Relaxed crystal structures

Ba2Ni2Cl (P-6m2), relaxed in r2SCAN:
{"group": "P-6m2", "cell": {"a": 4.211, "c": 8.815}, "sites": [["Ba", "2g", 0, 0, 0.2359], ["Ni", "1c", "1/3", "2/3", 0], ["Ni", "1e", "2/3", "1/3", 0], ["Cl", "1d", "1/3", "2/3", 0.5]]}

CoNi2H2 (Immm), relaxed in r2SCAN:
{"group": "Immm", "cell": {"a": 2.601, "b": 7.873, "c": 3.583}, "sites": [["Co", "2a", 0, 0, 0], ["Ni", "4g", 0, 0.3404, 0], ["H", "4h", 0, 0.3158, 0.5]]}

MnNi2GaH (P4/mmm), relaxed in r2SCAN:
{"group": "P4/mmm", "cell": {"a": 3.651, "c": 3.746}, "sites": [["Ga", "1a", 0, 0, 0], ["Mn", "1c", 0.5, 0.5, 0], ["Ni", "2e", 0, 0.5, 0.5], ["H", "1d", 0.5, 0.5, 0.5]]}

Mn2NiGaC (P4/mmm), relaxed in r2SCAN:
{"group": "P4/mmm", "cell": {"a": 3.955, "c": 3.776}, "sites": [["Ga", "1a", 0, 0, 0], ["Ni", "1c", 0.5, 0.5, 0], ["Mn", "2e", 0, 0.5, 0.5], ["C", "1d", 0.5, 0.5, 0.5]]}

MnNi2Zn2 (P4/m), relaxed in r2SCAN:
{"group": "P4/m", "cell": {"a": 6.088, "c": 3.263}, "sites": [["Mn", "1a", 0, 0, 0], ["Mn", "1d", 0.5, 0.5, 0.5], ["Zn", "4j", 0.3929, 0.1864, 0], ["Ni", "4k", 0.106, 0.301, 0.5]]}

Mn5Ni6Cu4Sb5 (I-4), relaxed in r2SCAN:
{"group": "I-4", "cell": {"a": 9.44, "c": 6.422}, "sites": [["Mn", "2a", 0, 0, 0], ["Mn", "8g", 0.4021, 0.1986, 0.0106], ["Sb", "2b", 0, 0, 0.5], ["Sb", "8g", 0.4036, 0.1987, 0.4853], ["Ni", "2c", 0, 0.5, 0.25], ["Ni", "8g", 0.1905, 0.1128, 0.2513], ["Ni", "2d", 0, 0.5, 0.75], ["Cu", "8g", 0.2102, 0.0968, 0.7487]]}

Mg4Mn3Ni6Sb7 (R3), relaxed in r2SCAN:
{"group": "R3", "cell": {"a": 11.175, "c": 10.329}, "sites": [["Mg", "3a", 0, 0, 0], ["Mg", "9b", 0.1572, 0.4475, -0.0245], ["Mn", "9b", 0.4285, 0.2843, -0.0147], ["Ni", "9b", 0.1438, 0.4305, 0.2352], ["Ni", "9b", 0.4293, 0.2878, 0.232], ["Sb", "3a", 0, 0, 0.4981], ["Sb", "9b", 0.1417, 0.4288, 0.4847], ["Sb", "9b", 0.4148, 0.2818, 0.4782]]}

Mn3Ni6Zn4Sb7 (R3), relaxed in r2SCAN:
{"group": "R3", "cell": {"a": 10.999, "c": 10.148}, "sites": [["Zn", "3a", 0, 0, -0.015], ["Zn", "9b", 0.1466, 0.4342, -0.0266], ["Mn", "9b", 0.4274, 0.2836, -0.0226], ["Ni", "9b", 0.1422, 0.4263, 0.2217], ["Ni", "9b", 0.4302, 0.2824, 0.2321], ["Sb", "3a", 0, 0, 0.4763], ["Sb", "9b", 0.146, 0.4294, 0.4749], ["Sb", "9b", 0.4318, 0.2897, 0.4816]]}

Mn2NiGaSn (P-6m2), relaxed in r2SCAN:
{"group": "P-6m2", "cell": {"a": 4.13, "c": 5.508}, "sites": [["Mn", "2g", 0, 0, 0.2415], ["Ni", "1c", "1/3", "2/3", 0], ["Ga", "1e", "2/3", "1/3", 0], ["Sn", "1d", "1/3", "2/3", 0.5]]}

Mn2NiZnSb (P-6m2), relaxed in r2SCAN:
{"group": "P-6m2", "cell": {"a": 4.152, "c": 5.428}, "sites": [["Mn", "2g", 0, 0, 0.238], ["Ni", "1c", "1/3", "2/3", 0], ["Zn", "1e", "2/3", "1/3", 0], ["Sb", "1d", "1/3", "2/3", 0.5]]}

Mn5Ni2Zn2Ga (C2/m), relaxed in r2SCAN:
{"group": "C2/m", "cell": {"a": 12.71, "b": 4.239, "c": 5.204, "beta": 105.84}, "sites": [["Ga", "2a", 0, 0, 0], ["Ni", "4i", 0.6, 0, 0.403], ["Zn", "4i", 0.2034, 0, 0.7994], ["Mn", "2c", 0, 0, 0.5], ["Mn", "4i", 0.1998, 0, 0.3057], ["Mn", "4i", 0.5975, 0, 0.8917]]}

Mn5Ni2Zn2Al (C2/m), relaxed in r2SCAN:
{"group": "C2/m", "cell": {"a": 12.795, "b": 4.223, "c": 5.199, "beta": 106.37}, "sites": [["Al", "2a", 0, 0, 0], ["Ni", "4i", 0.5976, 0, 0.3926], ["Zn", "4i", 0.2015, 0, 0.8033], ["Mn", "2c", 0, 0, 0.5], ["Mn", "4i", 0.2015, 0, 0.3094], ["Mn", "4i", 0.599, 0, 0.8907]]}

MnNi5Cu3Zn (Cm), relaxed in r2SCAN:
{"group": "Cm", "cell": {"a": 14.231, "b": 3.61, "c": 4.997, "beta": 118.82}, "sites": [["Mn", "2a", 0, 0, 0], ["Cu", "2a", 0.6001, 0, 0.402], ["Cu", "2a", 0.3993, 0, 0.5983], ["Zn", "2a", 0.2003, 0, 0.8038], ["Cu", "2a", 0.8013, 0, 0.2066], ["Ni", "2a", -0.0007, 0, 0.4991], ["Ni", "2a", 0.2011, 0, 0.3056], ["Ni", "2a", 0.7997, 0, 0.7004], ["Ni", "2a", 0.6009, 0, 0.9027], ["Ni", "2a", 0.4001, 0, 0.1036]]}

MnNiPdZn2 (P2/m), relaxed in r2SCAN:
{"group": "P2/m", "cell": {"a": 6.292, "b": 3.35, "c": 6.246, "beta": 89.64}, "sites": [["Mn", "1a", 0, 0, 0], ["Mn", "1h", 0.5, 0.5, 0.5], ["Zn", "2m", 0.3798, 0, 0.1989], ["Zn", "2m", 0.8185, 0, 0.4044], ["Ni", "2n", 0.1031, 0.5, 0.3065], ["Pd", "2n", 0.6971, 0.5, 0.1119]]}

MnNi2Zn2 (R-3m), relaxed in r2SCAN:
{"group": "R-3m", "cell": {"a": 4.09, "c": 25.271}, "sites": [["Zn", "3a", 0, 0, 0], ["Mn", "6c", 0, 0, 0.1019], ["Ni", "6c", 0, 0, 0.1995], ["Zn", "6c", 0, 0, 0.2967], ["Ni", "6c", 0, 0, 0.4009], ["Zn", "3b", 0, 0, 0.5]]}

MnNi2Zn2 (P2/m), relaxed in r2SCAN:
{"group": "P2/m", "cell": {"a": 6.363, "b": 2.865, "c": 6.764, "beta": 94.68}, "sites": [["Zn", "1a", 0, 0, 0], ["Zn", "1h", 0.5, 0.5, 0.5], ["Mn", "2m", 0.3996, 0, 0.1852], ["Zn", "2m", 0.8136, 0, 0.4004], ["Ni", "2n", 0.1069, 0.5, 0.2953], ["Ni", "2n", 0.7051, 0.5, 0.1061]]}
